Relaxed surfaces of Li2GaIrTi2O8 (P212121)

Miller indices refer to the conventional cell with roughly a = 8.3 Å, b = 8.3 Å, c = 8.4 Å. A slab's termination, or an adsorbate's site, needn't be the most stable one. Unless it was free, the lattice is the bulk crystal's, which may come from another functional.

A (010) slab with H2O added as an adsorbate (4 Ga, 2 H, 4 Ir, 8 Li, 33 O and 8 Ti atoms), relaxed in r2SCAN+U with the first 15 atoms held:
59
Lattice="8.2542 0 0 0 8.3864 0 0 0 22.9153" pbc="T T F"
Li 1.827 1.573 6.422
O 3.38 0.84 6.958
O 7.165 1.025 7.058
O 0.984 3.104 7.113
Li 1.075 5.394 7.067
O 3.102 5.413 7.113
O 1.262 7.503 7.08
O 5.118 7.462 7.099
O 5.133 2.999 7.181
Ir 7.174 3.06 7.236
O 7.238 5.106 7.186
Ti 5.2 1.015 7.398
Ti 3.133 7.272 7.377
Ga 4.055 4.216 8.102
Ga 0.056 8.381 8.133
Ti 1.059 3.217 8.959
Ti 7.204 5.308 8.957
O 0.85 5.085 9.091
O 7.238 7.245 9.145
Ir 5.153 7.325 9.148
O 5.098 0.974 9.197
O 1.001 1.205 9.227
O 2.955 3.183 9.232
O 7.275 3.275 9.191
O 5.187 5.236 9.249
O 3.132 7.439 9.186
Li 3.082 1.085 9.289
Li 1.999 6.232 10.128
Li 6.112 2.162 10.292
Li 7.198 7.313 11.145
O 1.058 3.145 11.197
O 3.173 5.16 11.211
O 7.075 5.201 11.201
O 5.14 7.199 11.223
O 0.947 7.402 11.217
O 7.239 0.95 11.25
Ir 1.01 1.055 11.294
O 3.088 1.185 11.293
O 4.965 3.301 11.356
Ti 3.087 3.153 11.509
Ti 5.156 5.198 11.473
Ga 4.143 0.016 12.281
Ga 8.156 4.167 12.326
Ti 1.064 7.368 13.011
Ti 7.251 1.088 13.058
Ir 3.062 5.239 13.218
O 0.991 0.906 13.347
Li 5.23 2.98 13.334
O 7.23 2.952 13.331
O 3.15 3.211 13.33
O 5.129 5.259 13.324
O 1.002 5.354 13.278
O 3.015 7.314 13.315
O 5.379 0.833 13.364
O 7.506 7.526 13.485
Li 5.87 6.901 13.949
H 2.888 4.016 15.292
H 1.762 5.048 15.276
O 2.735 4.98 15.314

A (010) slab with NH3 added as an adsorbate (4 Ga, 3 H, 4 Ir, 8 Li, 1 N, 32 O and 8 Ti atoms), relaxed in r2SCAN+U with the first 15 atoms held:
60
Lattice="8.2542 0 0 0 8.3864 0 0 0 22.9153" pbc="T T F"
Li 1.827 1.573 6.422
O 3.38 0.84 6.958
O 7.165 1.025 7.058
O 0.984 3.104 7.113
Li 1.075 5.394 7.067
O 3.102 5.413 7.113
O 1.262 7.503 7.08
O 5.118 7.462 7.099
O 5.133 2.999 7.181
Ir 7.174 3.06 7.236
O 7.238 5.106 7.186
Ti 5.2 1.015 7.398
Ti 3.133 7.272 7.377
Ga 4.055 4.216 8.102
Ga 0.056 8.381 8.133
Ti 1.061 3.217 8.959
Ti 7.204 5.305 8.957
O 0.85 5.085 9.092
O 7.24 7.244 9.145
O 5.1 0.974 9.197
O 1.002 1.205 9.224
O 2.954 3.181 9.223
O 7.274 3.274 9.191
Ir 5.155 7.325 9.15
O 3.134 7.437 9.186
Li 3.083 1.089 9.283
O 5.186 5.236 9.253
Li 2.012 6.217 10.13
Li 6.114 2.163 10.292
Li 7.21 7.311 11.131
O 7.245 0.948 11.247
O 1.053 3.144 11.195
O 3.168 5.135 11.227
O 7.07 5.205 11.207
O 5.136 7.2 11.229
O 0.967 7.402 11.218
Ir 1.015 1.056 11.29
O 3.092 1.187 11.286
O 4.972 3.302 11.363
Ti 3.079 3.158 11.515
Ti 5.149 5.19 11.476
Ga 4.146 0.033 12.276
Ga 8.158 4.17 12.329
Ti 1.084 7.349 13.01
Ti 7.282 1.091 13.053
O 1.006 0.91 13.343
Li 5.233 2.97 13.321
O 7.231 2.954 13.336
O 3.152 3.235 13.317
Ir 3.062 5.277 13.263
O 5.131 5.286 13.334
O 0.996 5.364 13.271
O 5.4 0.807 13.373
O 3.033 7.355 13.359
O 7.535 7.536 13.5
Li 5.865 6.981 13.826
N 2.865 5.245 15.322
H 1.876 5.075 15.502
H 3.397 4.474 15.714
H 3.138 6.114 15.772

A (010) slab (4 Ga, 4 Ir, 8 Li, 32 O and 8 Ti atoms), relaxed in r2SCAN+U with the first 15 atoms held:
56
Lattice="8.2542 0 0 0 8.3864 0 0 0 22.9153" pbc="T T F"
Li 1.827 1.573 6.422
O 3.38 0.84 6.958
O 7.165 1.025 7.058
O 0.984 3.104 7.113
Li 1.075 5.394 7.067
O 3.102 5.413 7.113
O 1.262 7.503 7.08
O 5.118 7.462 7.099
O 5.133 2.999 7.181
Ir 7.174 3.06 7.236
O 7.238 5.106 7.186
Ti 5.2 1.015 7.398
Ti 3.133 7.272 7.377
Ga 4.055 4.216 8.102
Ga 0.056 8.381 8.133
Ti 1.05 3.221 8.959
Ti 7.201 5.316 8.957
O 0.847 5.092 9.091
O 5.1 0.975 9.196
O 1.008 1.206 9.217
O 2.952 3.189 9.229
O 7.27 3.281 9.189
Ir 5.153 7.325 9.153
O 7.24 7.25 9.155
O 3.132 7.427 9.187
Li 3.078 1.071 9.272
O 5.177 5.239 9.262
Li 1.992 6.231 10.142
Li 6.119 2.161 10.295
O 1.049 3.151 11.178
O 7.079 5.203 11.211
O 5.134 7.186 11.224
Li 7.205 7.318 11.171
O 0.974 7.416 11.242
O 7.259 0.965 11.253
Ir 1.025 1.065 11.288
O 3.112 1.143 11.285
O 4.975 3.299 11.349
O 3.144 5.112 11.251
Ti 3.075 3.078 11.483
Ti 5.177 5.17 11.48
Ga 4.185 0.012 12.307
Ga 8.182 4.175 12.338
Ti 1.076 7.378 13.04
Ti 7.261 1.12 13.063
Ir 3.045 5.334 13.204
O 0.993 0.929 13.341
O 7.228 2.98 13.328
O 3.109 3.288 13.253
O 5.109 5.287 13.326
O 1.005 5.393 13.259
O 5.39 0.893 13.36
Li 5.203 2.995 13.373
O 3.04 7.369 13.382
O 7.509 7.552 13.478
Li 5.962 6.81 14.021
